Relaxed structures from a DFT study of these cases:
- As in place of one Ti atom in the top plane of the Si/Ti-terminated C54-TiSi2(131) surface; axes a < b < c
- As in place of one Ti atom 0.6 Å below the Si/Ti-terminated C54-TiSi2(131) surface; axes a < b < c
- As in place of one Ti atom 2.8 Å below the Si/Ti-terminated C54-TiSi2(131) surface; axes a < b < c
- As in place of one Ti atom 4.6 Å below the Si/Ti-terminated C54-TiSi2(131) surface; axes a < b < c

They can include metastable forms, forms that only their symmetry keeps from distorting, and reference structures, such as a clean host or a free molecule. Many lattices were held, and may come from another functional. Learned potentials proposed many of the starting structures, and made any amorphous part.

A slab (1 As, 40 Si and 19 Ti atoms), relaxed in rev-vdW-DF2 with the first 18 atoms held:
60
Lattice="8.3057 0 0 -4.139 8.8658 0 0 0 23.3" pbc="T T F"
Si -1.577 3.965 5.5
Si 1.216 3.954 5.54
Ti 3.972 3.96 5.52
Ti -2.25 8.393 5.52
Si 0.507 8.398 5.5
Si 3.299 8.387 5.54
Si 0.493 1.588 6.075
Si 3.285 1.577 6.115
Ti 6.042 1.582 6.095
Ti -0.18 6.015 6.095
Si 2.576 6.021 6.075
Si 5.368 6.01 6.115
Ti -0.194 3.316 7.821
Si 2.562 3.321 7.801
Si 5.355 3.31 7.841
Si -0.868 7.743 7.841
Ti 1.889 7.749 7.821
Si 4.646 7.754 7.801
Si 4.607 0.956 8.323
Si -1.61 5.389 8.324
Ti 1.863 0.94 8.361
Si 7.424 0.931 8.377
Si 1.2 5.36 8.388
Ti 3.951 5.37 8.38
Si 1.172 2.666 10.124
Ti 3.944 2.687 10.101
Si 6.709 2.664 10.077
Ti -2.271 7.099 10.109
Si 0.485 7.094 10.091
Si 3.261 7.084 10.138
Si 0.461 0.296 10.637
Si 3.258 0.302 10.678
Ti 6.011 0.281 10.696
Ti -0.215 4.727 10.694
Si 2.539 4.74 10.694
Si 5.342 4.729 10.693
Ti -0.2 2.006 12.425
Si 2.537 2.044 12.362
Si 5.346 2.024 12.413
Si -0.846 6.439 12.477
Si 4.655 6.439 12.451
Ti 1.866 6.466 12.48
Si 0.34 8.581 12.836
Ti -2.299 8.536 12.931
Si 3.349 8.498 12.927
Si -1.619 4.075 12.964
Ti 3.95 4.066 12.97
Si 1.22 4.051 13.081
Si 6.591 1.566 14.527
Si 0.32 5.826 14.645
Si 1.176 1.397 14.729
Ti 3.935 1.472 14.662
Ti -2.195 5.864 14.683
Si 3.613 5.651 14.957
As 2.072 7.586 15.107
Ti -0.235 3.447 15.286
Si 2.503 3.528 15.289
Si -3.428 7.958 15.338
Si -0.994 8.032 15.311
Si 5.263 3.586 15.362

A slab (1 As, 40 Si and 19 Ti atoms), relaxed in rev-vdW-DF2 with the first 18 atoms held:
60
Lattice="8.3057 0 0 -4.139 8.8658 0 0 0 23.3" pbc="T T F"
Si -1.577 3.965 5.5
Si 1.216 3.954 5.54
Ti 3.972 3.96 5.52
Ti -2.25 8.393 5.52
Si 0.507 8.398 5.5
Si 3.299 8.387 5.54
Si 0.493 1.588 6.075
Si 3.285 1.577 6.115
Ti 6.042 1.582 6.095
Ti -0.18 6.015 6.095
Si 2.576 6.021 6.075
Si 5.368 6.01 6.115
Ti -0.194 3.316 7.821
Si 2.562 3.321 7.801
Si 5.355 3.31 7.841
Si -0.868 7.743 7.841
Ti 1.889 7.749 7.821
Si 4.646 7.754 7.801
Si 4.608 0.956 8.319
Si -1.613 5.387 8.328
Ti 1.865 0.94 8.365
Si 7.426 0.932 8.384
Si 1.2 5.363 8.385
Ti 3.954 5.374 8.381
Si 1.183 2.655 10.13
Ti 3.952 2.678 10.095
Si 6.701 2.673 10.086
Ti -2.278 7.098 10.11
Si 0.477 7.1 10.077
Si 3.266 7.101 10.151
Si 0.465 0.3 10.659
Si 3.271 0.29 10.704
Ti 5.992 0.306 10.662
Ti -0.207 4.725 10.694
Si 2.561 4.724 10.683
Si 5.337 4.726 10.72
Ti -0.23 1.983 12.44
Si 5.342 2.029 12.442
Si 2.571 2.056 12.368
Ti 1.821 6.446 12.38
Si 4.619 6.478 12.446
Si -0.866 6.449 12.454
Si 3.239 8.487 12.913
Si 0.447 8.568 12.914
Si 1.214 4.028 13.025
Si -1.605 4.055 12.983
Ti -2.27 8.523 12.954
Ti 3.947 4.127 13.118
Si 1.242 1.505 14.586
Si 0.455 5.808 14.62
Si 6.634 1.273 14.728
Ti 3.896 1.446 14.723
Ti -2.244 5.813 14.67
Si 3.005 6.087 14.713
Ti -0.229 3.442 15.24
Si 5.395 3.435 15.335
Si 2.462 3.575 15.26
Si -0.629 7.883 15.267
Si -2.981 8.177 15.483
As 3.063 8.095 16.242

A slab (1 As, 40 Si and 19 Ti atoms), relaxed in rev-vdW-DF2 with the first 18 atoms held:
60
Lattice="8.3057 0 0 -4.139 8.8658 0 0 0 23.3" pbc="T T F"
Si -1.577 3.965 5.5
Si 1.216 3.954 5.54
Ti 3.972 3.96 5.52
Ti -2.25 8.393 5.52
Si 0.507 8.398 5.5
Si 3.299 8.387 5.54
Si 0.493 1.588 6.075
Si 3.285 1.577 6.115
Ti 6.042 1.582 6.095
Ti -0.18 6.015 6.095
Si 2.576 6.021 6.075
Si 5.368 6.01 6.115
Ti -0.194 3.316 7.821
Si 2.562 3.321 7.801
Si 5.355 3.31 7.841
Si -0.868 7.743 7.841
Ti 1.889 7.749 7.821
Si 4.646 7.754 7.801
Si 4.61 0.956 8.33
Si -1.608 5.388 8.326
Ti 1.867 0.938 8.36
Si 7.421 0.936 8.384
Si 1.199 5.366 8.385
Ti 3.951 5.375 8.378
Si 1.169 2.657 10.12
Ti 3.946 2.677 10.103
Si 6.697 2.675 10.075
Ti -2.276 7.105 10.101
Si 0.488 7.106 10.09
Si 3.268 7.092 10.15
Si 0.469 0.278 10.681
Si 3.269 0.292 10.701
Ti 6.015 0.3 10.69
Ti -0.213 4.732 10.689
Si 2.547 4.731 10.672
Si 5.329 4.737 10.711
Ti -0.24 2.007 12.382
Si 2.558 2.028 12.372
Ti 1.848 6.443 12.419
Si -0.854 6.454 12.448
Si 5.348 2.028 12.453
Si 4.614 6.486 12.464
Si -1.623 4.083 12.941
Si 0.432 8.547 12.905
Si 1.178 4.028 12.99
Ti 3.922 4.095 13.009
Ti -2.278 8.523 13.012
Si 3.254 8.504 13.039
Si 6.61 1.411 14.611
Si 1.081 1.478 14.637
Ti 3.909 1.441 14.701
Ti -2.26 5.826 14.675
Si 0.458 5.815 14.651
Si 3.04 5.831 14.725
Ti -0.296 3.465 15.222
Si 2.476 3.491 15.228
Si 5.31 3.492 15.247
Si -0.559 7.891 15.257
Si -2.829 8.235 15.646
As 4.301 6.449 16.644

A slab (1 As, 40 Si and 19 Ti atoms), relaxed in rev-vdW-DF2 with the first 18 atoms held:
60
Lattice="8.3057 0 0 -4.139 8.8658 0 0 0 23.3" pbc="T T F"
Si -1.577 3.965 5.5
Si 1.216 3.954 5.54
Ti 3.972 3.96 5.52
Ti -2.25 8.393 5.52
Si 0.507 8.398 5.5
Si 3.299 8.387 5.54
Si 0.493 1.588 6.075
Si 3.285 1.577 6.115
Ti 6.042 1.582 6.095
Ti -0.18 6.015 6.095
Si 2.576 6.021 6.075
Si 5.368 6.01 6.115
Ti -0.194 3.316 7.821
Si 2.562 3.321 7.801
Si 5.355 3.31 7.841
Si -0.868 7.743 7.841
Ti 1.889 7.749 7.821
Si 4.646 7.754 7.801
Si 4.607 0.958 8.316
Si -1.608 5.389 8.332
Ti 1.862 0.942 8.358
Si 7.422 0.931 8.383
Si 1.199 5.369 8.382
Ti 3.949 5.375 8.362
Si 1.186 2.663 10.135
Ti 3.97 2.665 10.118
Si 6.711 2.676 10.094
Ti -2.277 7.102 10.107
Si 0.47 7.1 10.079
Si 3.278 7.093 10.143
Si 0.466 0.307 10.656
Si 3.241 0.297 10.666
Ti 5.997 0.305 10.656
Ti -0.214 4.732 10.726
Si 2.568 4.722 10.652
Si 5.346 4.73 10.725
Ti -0.201 2.012 12.447
Si 2.588 2.011 12.398
Si -0.883 6.498 12.449
Ti 1.836 6.451 12.356
Si 4.607 6.467 12.394
Si 5.379 2.022 12.474
Si 0.47 8.541 12.889
Si 1.263 4.013 13.032
Si -1.603 4.117 12.967
Ti 3.935 4.072 13.002
Ti -2.306 8.537 12.978
Si 3.255 8.474 12.97
Si 6.645 1.374 14.618
Si 0.445 5.772 14.561
Si 3.058 5.771 14.622
Si 1.225 1.365 14.702
Ti 3.989 1.37 14.698
Si 5.582 4.196 15.091
Ti 1.792 7.836 15.135
Si -0.85 7.766 15.201
Si 4.403 7.944 15.244
Ti -0.192 3.391 15.275
Si 2.52 3.411 15.354
As -2.45 6.431 16.473

A slab (1 As, 40 Si and 19 Ti atoms), relaxed in rev-vdW-DF2 with the first 18 atoms held:
60
Lattice="8.3057 0 0 -4.139 8.8658 0 0 0 23.3" pbc="T T F"
Si -1.577 3.965 5.5
Si 1.216 3.954 5.54
Ti 3.972 3.96 5.52
Ti -2.25 8.393 5.52
Si 0.507 8.398 5.5
Si 3.299 8.387 5.54
Si 0.493 1.588 6.075
Si 3.285 1.577 6.115
Ti 6.042 1.582 6.095
Ti -0.18 6.015 6.095
Si 2.576 6.021 6.075
Si 5.368 6.01 6.115
Ti -0.194 3.316 7.821
Si 2.562 3.321 7.801
Si 5.355 3.31 7.841
Si -0.868 7.743 7.841
Ti 1.889 7.749 7.821
Si 4.646 7.754 7.801
Si 4.606 0.957 8.316
Si -1.613 5.39 8.327
Ti 1.865 0.941 8.363
Si 7.421 0.932 8.376
Si 1.196 5.369 8.379
Ti 3.948 5.374 8.356
Si 1.185 2.664 10.137
Ti 3.963 2.667 10.11
Si 6.712 2.671 10.095
Ti -2.272 7.101 10.119
Si 0.473 7.097 10.084
Si 3.291 7.092 10.138
Si 2.56 4.73 10.63
Si 0.474 0.306 10.666
Si 3.245 0.295 10.675
Ti 6.002 0.296 10.671
Ti -0.211 4.73 10.709
Si 5.354 4.724 10.724
Ti -0.218 2.034 12.432
Si 2.574 2.028 12.379
Ti 1.859 6.452 12.358
Si 4.603 6.469 12.384
Si 5.357 2.018 12.455
Si -0.875 6.471 12.482
Si 0.46 8.527 12.93
Si 3.236 8.494 12.946
Si 1.228 4.05 13.012
Si -1.627 4.125 13
Ti 3.909 4.082 12.95
Ti -2.312 8.555 13.039
Si 0.426 5.795 14.592
Ti 3.985 1.384 14.698
Si 6.602 1.454 14.658
Si 1.274 1.565 14.66
Si 3.098 5.762 14.662
Si 5.391 3.855 15.085
Si 4.391 8.136 15.067
Si -0.943 7.726 15.162
Ti 1.793 7.854 15.174
Ti -0.275 3.488 15.281
Si 2.648 3.452 15.462
As -1.624 5.352 16.491

A slab (1 As, 40 Si and 19 Ti atoms), relaxed in rev-vdW-DF2 with the first 18 atoms held:
60
Lattice="8.3057 0 0 -4.139 8.8658 0 0 0 23.3" pbc="T T F"
Si -1.577 3.965 5.5
Si 1.216 3.954 5.54
Ti 3.972 3.96 5.52
Ti -2.25 8.393 5.52
Si 0.507 8.398 5.5
Si 3.299 8.387 5.54
Si 0.493 1.588 6.075
Si 3.285 1.577 6.115
Ti 6.042 1.582 6.095
Ti -0.18 6.015 6.095
Si 2.576 6.021 6.075
Si 5.368 6.01 6.115
Ti -0.194 3.316 7.821
Si 2.562 3.321 7.801
Si 5.355 3.31 7.841
Si -0.868 7.743 7.841
Ti 1.889 7.749 7.821
Si 4.646 7.754 7.801
Si 4.609 0.957 8.32
Si -1.607 5.388 8.328
Ti 1.862 0.941 8.359
Si 7.419 0.933 8.378
Si 1.204 5.364 8.386
Ti 3.944 5.376 8.368
Si 1.179 2.663 10.121
Ti 3.951 2.679 10.104
Si 6.703 2.664 10.082
Ti -2.271 7.1 10.099
Si 0.496 7.089 10.103
Si 3.296 7.085 10.17
Si 0.466 0.3 10.66
Si 3.262 0.296 10.663
Ti 6.02 0.287 10.665
Ti -0.225 4.72 10.699
Si 2.537 4.744 10.666
Si 5.346 4.725 10.701
Ti -0.223 2.026 12.402
Si 2.564 2.032 12.374
Si 5.385 2.029 12.422
Si -0.873 6.469 12.427
Si 4.66 6.452 12.387
Ti 1.889 6.45 12.494
Si 0.452 8.55 12.9
Si 1.188 4.035 13.012
Si -1.648 4.142 13.011
Ti 3.913 4.07 12.972
Ti -2.286 8.55 12.966
Si 3.343 8.479 13.097
Si 6.594 1.415 14.575
Si 0.343 5.786 14.618
Si 1.159 1.519 14.67
Ti 3.973 1.454 14.661
Si 3.089 5.656 14.775
Si 5.391 3.818 15.091
Si -0.851 7.912 15.193
Ti 1.74 7.857 15.185
Ti -0.339 3.455 15.269
Si 2.532 3.394 15.431
Si -3.183 8.118 15.38
As 3.615 6.93 16.742

A slab (1 As, 40 Si and 19 Ti atoms), relaxed in rev-vdW-DF2 with the first 18 atoms held:
60
Lattice="8.3057 0 0 -4.139 8.8658 0 0 0 23.3" pbc="T T F"
Si -1.577 3.965 5.5
Si 1.216 3.954 5.54
Ti 3.972 3.96 5.52
Ti -2.25 8.393 5.52
Si 0.507 8.398 5.5
Si 3.299 8.387 5.54
Si 0.493 1.588 6.075
Si 3.285 1.577 6.115
Ti 6.042 1.582 6.095
Ti -0.18 6.015 6.095
Si 2.576 6.021 6.075
Si 5.368 6.01 6.115
Ti -0.194 3.316 7.821
Si 2.562 3.321 7.801
Si 5.355 3.31 7.841
Si -0.868 7.743 7.841
Ti 1.889 7.749 7.821
Si 4.646 7.754 7.801
Ti 1.861 0.946 8.334
Si 4.597 0.963 8.304
Si -1.598 5.377 8.333
Si 7.423 0.932 8.363
Si 1.211 5.359 8.394
Ti 3.951 5.38 8.429
Si 0.44 7.131 10.023
Si 6.75 2.664 10.103
Ti -2.284 7.071 10.099
Si 3.295 7.157 10.136
Si 1.203 2.631 10.177
Ti 3.964 2.639 10.151
Si 0.5 0.296 10.622
Ti 5.996 0.317 10.628
Si 2.546 4.696 10.557
Si 3.245 0.256 10.651
Ti -0.162 4.716 10.732
Si 5.382 4.672 10.696
Ti -0.217 1.909 12.441
Si 2.547 1.959 12.36
Si 4.75 6.346 12.415
Si -1.001 6.372 12.444
Si 5.353 1.972 12.468
As 1.824 5.703 12.715
Si 3.203 8.376 12.812
Si 0.46 8.473 12.789
Si -1.539 3.976 13.016
Ti -2.29 8.46 12.971
Ti 3.929 4.006 13.075
Si 1.25 3.615 13.56
Ti 3.908 1.224 14.639
Si 6.564 1.169 14.597
Ti -2.299 5.625 14.718
Si 1.131 1.185 14.81
Ti 1.841 7.5 14.826
Si 4.408 7.658 14.94
Si -0.736 7.625 14.994
Si 5.231 3.32 15.28
Ti -0.382 3.189 15.404
Si 0.322 5.549 15.39
Si 3.47 5.461 15.365
Si 2.499 3.202 15.652

A slab (1 As, 40 Si and 19 Ti atoms), relaxed in rev-vdW-DF2 with the first 18 atoms held:
60
Lattice="8.3057 0 0 -4.139 8.8658 0 0 0 23.3" pbc="T T F"
Si -1.577 3.965 5.5
Si 1.216 3.954 5.54
Ti 3.972 3.96 5.52
Ti -2.25 8.393 5.52
Si 0.507 8.398 5.5
Si 3.299 8.387 5.54
Si 0.493 1.588 6.075
Si 3.285 1.577 6.115
Ti 6.042 1.582 6.095
Ti -0.18 6.015 6.095
Si 2.576 6.021 6.075
Si 5.368 6.01 6.115
Ti -0.194 3.316 7.821
Si 2.562 3.321 7.801
Si 5.355 3.31 7.841
Si -0.868 7.743 7.841
Ti 1.889 7.749 7.821
Si 4.646 7.754 7.801
Ti 1.869 0.938 8.341
Si 4.608 0.952 8.322
Si -1.611 5.396 8.319
Si 7.424 0.93 8.373
Si 1.207 5.366 8.393
Ti 3.941 5.379 8.385
Si 1.209 2.645 10.123
Ti 3.945 2.663 10.106
Si 6.712 2.668 10.088
Ti -2.285 7.104 10.107
Si 0.486 7.109 10.082
Si 3.265 7.105 10.159
Si 0.476 0.311 10.645
Ti -0.216 4.71 10.645
Si 3.274 0.284 10.699
Ti 6.017 0.318 10.682
Si 2.495 4.742 10.687
Si 5.324 4.719 10.667
Ti -0.228 2.025 12.414
Si 2.537 2.083 12.377
Si -0.825 6.449 12.404
Si 4.804 6.443 12.384
Si 5.339 2.053 12.456
Si -1.603 4.12 12.931
Si 1.125 4.072 12.914
Si 0.543 8.498 12.904
Si 3.246 8.484 12.945
Ti 3.913 4.149 13.049
Ti -2.233 8.525 12.998
As 2.356 6.03 13.724
Ti 3.95 1.421 14.632
Si 6.619 1.404 14.627
Si 1.221 1.425 14.69
Ti -2.177 5.823 14.697
Si 4.583 7.906 15.118
Ti -0.262 3.478 15.173
Si 5.31 3.511 15.216
Si -0.774 7.91 15.225
Ti 1.909 7.854 15.266
Si 2.478 3.438 15.421
Si 0.312 5.873 15.64
Si 3.693 5.633 15.749

A slab (1 As, 40 Si and 19 Ti atoms), relaxed in rev-vdW-DF2 with the first 18 atoms held:
60
Lattice="8.3057 0 0 -4.139 8.8658 0 0 0 23.3" pbc="T T F"
Si -1.577 3.965 5.5
Si 1.216 3.954 5.54
Ti 3.972 3.96 5.52
Ti -2.25 8.393 5.52
Si 0.507 8.398 5.5
Si 3.299 8.387 5.54
Si 0.493 1.588 6.075
Si 3.285 1.577 6.115
Ti 6.042 1.582 6.095
Ti -0.18 6.015 6.095
Si 2.576 6.021 6.075
Si 5.368 6.01 6.115
Ti -0.194 3.316 7.821
Si 2.562 3.321 7.801
Si 5.355 3.31 7.841
Si -0.868 7.743 7.841
Ti 1.889 7.749 7.821
Si 4.646 7.754 7.801
Ti 1.859 0.936 8.347
Si 4.608 0.954 8.321
Si -1.606 5.392 8.31
Si 7.42 0.928 8.38
Si 1.21 5.363 8.389
Ti 3.95 5.378 8.397
Si 1.218 2.653 10.124
Ti 3.961 2.662 10.115
Si 6.721 2.658 10.104
Ti -2.3 7.112 10.075
Si 0.502 7.082 10.112
Si 3.261 7.11 10.145
Ti -0.215 4.699 10.637
Si 0.457 0.307 10.671
Si 3.26 0.266 10.652
Ti 5.998 0.305 10.668
Si 5.337 4.726 10.68
Si 2.508 4.777 10.761
Si -1.032 6.448 12.319
Si 2.623 1.948 12.376
Si 4.578 6.451 12.409
Ti -0.184 2.018 12.454
Si 5.404 1.997 12.472
Si 1.353 3.996 12.881
Ti 3.976 4.042 12.941
Si -1.626 4.075 12.926
Si 0.539 8.503 12.936
Ti -2.306 8.501 12.988
Si 3.18 8.455 13.032
As 0.622 5.974 14.106
Ti 3.989 1.425 14.67
Si 6.656 1.475 14.717
Ti -2.13 5.865 14.682
Si 1.269 1.451 14.758
Si 3.518 5.807 14.811
Ti -0.207 3.623 15.188
Si 2.555 3.565 15.22
Si -3.72 7.975 15.245
Si 5.252 3.595 15.296
Ti 1.84 7.852 15.268
Si -1.142 8.141 15.533
Si 0.014 6.139 16.41

A slab (1 As, 40 Si and 19 Ti atoms), relaxed in rev-vdW-DF2 with the first 18 atoms held:
60
Lattice="8.3057 0 0 -4.139 8.8658 0 0 0 23.3" pbc="T T F"
Si -1.577 3.965 5.5
Si 1.216 3.954 5.54
Ti 3.972 3.96 5.52
Ti -2.25 8.393 5.52
Si 0.507 8.398 5.5
Si 3.299 8.387 5.54
Si 0.493 1.588 6.075
Si 3.285 1.577 6.115
Ti 6.042 1.582 6.095
Ti -0.18 6.015 6.095
Si 2.576 6.021 6.075
Si 5.368 6.01 6.115
Ti -0.194 3.316 7.821
Si 2.562 3.321 7.801
Si 5.355 3.31 7.841
Si -0.868 7.743 7.841
Ti 1.889 7.749 7.821
Si 4.646 7.754 7.801
Si 7.476 0.949 8.248
Si 4.54 1.004 8.198
Si -1.623 5.379 8.328
Ti 1.862 0.948 8.384
Si 1.229 5.347 8.372
Ti 3.962 5.352 8.355
Si 0.331 7.007 9.973
Si 1.181 2.699 10.112
Ti 3.96 2.72 10.088
Si 6.683 2.656 10.134
Ti -2.242 7.155 10.112
Si 3.495 6.938 10.208
As 1.917 8.693 10.631
Si 0.609 0.384 10.727
Si 3.173 0.388 10.716
Ti -0.203 4.716 10.706
Si 2.532 4.732 10.686
Si 5.395 4.745 10.708
Si 2.566 2.109 12.412
Si 5.392 2.1 12.365
Si 4.7 6.517 12.427
Ti -0.164 2.097 12.496
Si -0.839 6.45 12.462
Ti 1.951 6.495 12.468
Si -1.635 4.14 12.975
Ti 3.948 4.16 12.966
Ti -2.227 8.585 13.023
Si 1.224 4.131 13.076
Si 0.43 8.446 13.124
Si 3.473 8.508 13.312
Ti 3.971 1.472 14.588
Si 6.568 1.499 14.568
Ti -2.206 5.892 14.709
Si 0.431 5.915 14.739
Si 1.275 1.454 14.806
Si 3.4 5.873 14.803
Ti -0.259 3.485 15.22
Si 2.563 3.561 15.274
Si 5.233 3.6 15.284
Ti 1.888 7.927 15.268
Si -0.878 8.028 15.329
Si -3.659 7.967 15.413

A slab (1 As, 40 Si and 19 Ti atoms), relaxed in rev-vdW-DF2 with the first 18 atoms held:
60
Lattice="8.3057 0 0 -4.139 8.8658 0 0 0 23.3" pbc="T T F"
Si -1.577 3.965 5.5
Si 1.216 3.954 5.54
Ti 3.972 3.96 5.52
Ti -2.25 8.393 5.52
Si 0.507 8.398 5.5
Si 3.299 8.387 5.54
Si 0.493 1.588 6.075
Si 3.285 1.577 6.115
Ti 6.042 1.582 6.095
Ti -0.18 6.015 6.095
Si 2.576 6.021 6.075
Si 5.368 6.01 6.115
Ti -0.194 3.316 7.821
Si 2.562 3.321 7.801
Si 5.355 3.31 7.841
Si -0.868 7.743 7.841
Ti 1.889 7.749 7.821
Si 4.646 7.754 7.801
Si 7.499 0.92 8.223
Si 4.526 0.975 8.2
Si -1.607 5.408 8.331
Ti 1.859 0.943 8.394
Si 1.201 5.366 8.41
Ti 3.954 5.373 8.387
Si 6.717 2.898 9.949
Ti 3.969 2.693 10.113
Ti -2.267 7.137 10.113
Si 0.575 7.141 10.126
Si 1.186 2.704 10.151
Si 3.201 7.13 10.156
Si 0.592 0.34 10.748
Si 3.176 0.333 10.71
Ti -0.187 4.781 10.73
Si 2.552 4.762 10.68
Si 5.322 4.782 10.74
As 6.053 0.799 10.882
Si 2.562 2.086 12.436
Si 4.624 6.548 12.395
Ti -0.214 2.064 12.507
Si -0.902 6.47 12.461
Ti 1.91 6.458 12.516
Si 5.335 2.151 12.726
Si -1.627 4.155 12.971
Ti 3.903 4.185 12.987
Ti -2.268 8.573 13.046
Si 1.199 4.099 13.099
Si 0.385 8.423 13.157
Si 3.419 8.486 13.338
Ti 3.934 1.423 14.695
Ti -2.254 5.86 14.722
Si 0.375 5.907 14.731
Si 1.239 1.445 14.831
Si 6.579 1.468 14.787
Si 3.362 5.871 14.82
Ti -0.279 3.489 15.265
Si 2.521 3.545 15.294
Si 5.201 3.571 15.327
Ti 1.842 7.897 15.308
Si -3.674 7.948 15.429
Si -0.937 7.982 15.371
